Relaxed surfaces of BaCu2O4 (Fmmm)

Miller indices refer to the conventional cell with roughly a = 5.3 Å, b = 6.9 Å, c = 23.1 Å. A slab's termination, or an adsorbate's site, needn't be the most stable one. Unless it was free, the lattice is the bulk crystal's, which may come from another functional.

A (012) slab (8 Ba, 16 Cu and 32 O atoms), relaxed in r2SCAN+rVV10:
56
Lattice="5.3346 0 0 -2.6673 13.4948 0 0 0 26.0006" pbc="T T F"
O -1.337 9.723 8.143
O 1.337 9.723 8.143
O 1.342 2.978 8.157
O 3.993 2.978 8.157
Cu 2.667 10.874 8.54
Ba 2.667 0.79 8.649
Cu 0 4.104 8.563
Cu 2.667 4.115 8.617
Cu 0 10.831 8.621
Ba 2.667 7.539 8.657
O 1.317 5.261 9.048
O 4.017 5.261 9.048
O -1.335 12 9.047
O 1.335 12 9.047
O 1.341 1.195 10.968
O 3.993 1.195 10.968
O -1.343 7.944 10.973
O 1.343 7.944 10.973
Cu 0 2.274 11.545
Ba 0 5.641 11.49
Cu 0 9.056 11.481
Ba 2.667 12.383 11.476
Cu 2.667 2.275 11.561
Cu 2.667 8.994 11.623
O 1.333 3.352 12.136
O 4.001 3.352 12.136
O -1.327 10.103 12.129
O 1.327 10.103 12.129
O 1.327 6.147 13.871
O 4.007 6.147 13.871
O -1.333 12.898 13.865
O 1.333 12.898 13.865
Cu 0 0.48 14.44
Cu 2.667 7.256 14.378
Cu 2.667 0.481 14.456
Ba 2.667 3.866 14.524
Cu 0 7.194 14.52
Ba 0 10.609 14.511
O 1.326 1.56 15.032
O 4.009 1.56 15.032
O -1.343 8.306 15.028
O 1.343 8.306 15.028
O 1.335 4.25 16.953
O 4 4.25 16.953
O -1.317 10.989 16.953
O 1.317 10.989 16.953
Ba 2.667 8.711 17.343
Ba 0 1.965 17.352
Cu 0 5.419 17.38
Cu 0 12.146 17.438
Cu 2.667 12.134 17.384
Cu 2.667 5.376 17.461
O -1.342 13.272 17.844
O 1.342 13.272 17.844
O 1.337 6.527 17.857
O 3.998 6.527 17.857

A (011) slab (16 Ba, 32 Cu and 64 O atoms), relaxed in r2SCAN+rVV10 with the first 40 atoms held:
112
Lattice="10.6691 0 0 0 12.078 0 0 0 29.1133" pbc="T T F"
O 1.334 4.214 12.412
O 4.001 4.214 12.412
O 6.668 4.214 12.412
O 9.335 4.214 12.412
Ba 2.667 11.844 12.89
Ba 8.002 11.844 12.89
O 1.334 7.404 13.371
O 4.001 7.404 13.371
O 6.668 7.404 13.371
O 9.335 7.404 13.371
Cu 0 8.598 13.658
Cu 5.335 8.598 13.658
Cu 2.667 8.558 13.789
Cu 8.002 8.558 13.789
O 1.334 9.752 14.076
O 4.001 9.752 14.076
O 6.668 9.752 14.076
O 9.335 9.752 14.076
Ba 0 5.312 14.557
Ba 5.335 5.312 14.557
O 1.334 0.864 15.035
O 4.001 0.864 15.035
O 6.668 0.864 15.035
O 9.335 0.864 15.035
Cu 0 2.039 15.388
Cu 2.667 2.039 15.388
Cu 5.335 2.039 15.388
Cu 8.002 2.039 15.388
O 1.334 3.214 15.741
O 4.001 3.214 15.741
O 6.668 3.214 15.741
O 9.335 3.214 15.741
Ba 0 10.844 16.218
Ba 5.335 10.844 16.218
O 1.334 6.404 16.699
O 4.001 6.404 16.699
O 6.668 6.404 16.699
O 9.335 6.404 16.699
Cu 2.667 7.598 16.986
Cu 8.002 7.598 16.986
Ba 0 7.156 8.198
O 1.312 2.798 8.531
O 9.358 2.798 8.531
O 4.002 2.794 8.583
O 6.667 2.794 8.583
Cu 0 4.002 8.78
Cu 2.669 3.972 8.778
Cu 5.335 4.008 8.827
Cu 8 3.972 8.778
O 1.345 5.228 8.99
O 9.324 5.228 8.99
O 3.975 5.158 9.099
O 6.694 5.158 9.099
Ba 0 0.886 9.661
Ba 5.335 0.875 9.655
O 1.331 8.44 9.982
O 9.339 8.44 9.982
O 3.993 8.457 10.107
O 6.676 8.457 10.107
Cu 2.67 9.637 10.315
Cu 8 9.637 10.315
Cu 0 9.613 10.4
Cu 5.335 9.607 10.429
O 1.326 10.821 10.637
O 9.344 10.821 10.637
O 3.987 10.817 10.663
O 6.682 10.817 10.663
Ba 2.796 6.317 11.161
Ba 7.873 6.317 11.161
O 4.007 1.847 11.772
O 6.662 1.847 11.772
O 1.329 1.85 11.765
O 9.34 1.85 11.765
Cu 0 3.038 12.096
Cu 2.667 3.036 12.079
Cu 5.335 3.036 12.095
Cu 8.002 3.036 12.079
Cu 0 7.56 17.118
Cu 5.335 7.559 17.114
O 1.336 8.765 17.375
O 3.997 8.762 17.378
O 6.672 8.762 17.378
O 9.333 8.765 17.375
Ba 2.534 4.309 17.953
Ba 8.135 4.309 17.953
O 1.335 11.876 18.451
O 4.023 11.868 18.481
O 6.646 11.868 18.481
O 9.334 11.876 18.451
Cu 0 1.004 18.741
Cu 2.668 0.986 18.736
Cu 8.002 0.986 18.736
Cu 5.335 0.991 18.778
O 1.348 2.162 18.998
O 9.321 2.162 18.998
O 3.999 2.173 19.139
O 6.67 2.173 19.139
Ba 2.664 9.738 19.473
Ba 8.005 9.738 19.473
O 1.341 5.47 20.009
O 9.328 5.47 20.009
O 4.008 5.408 20.093
O 6.662 5.408 20.093
Cu 0 6.646 20.28
Cu 5.335 6.661 20.296
Cu 2.665 6.623 20.37
Cu 8.004 6.623 20.37
O 1.345 7.823 20.573
O 4.008 7.83 20.596
O 6.661 7.83 20.596
O 9.324 7.823 20.573
Ba 5.335 3.476 20.906
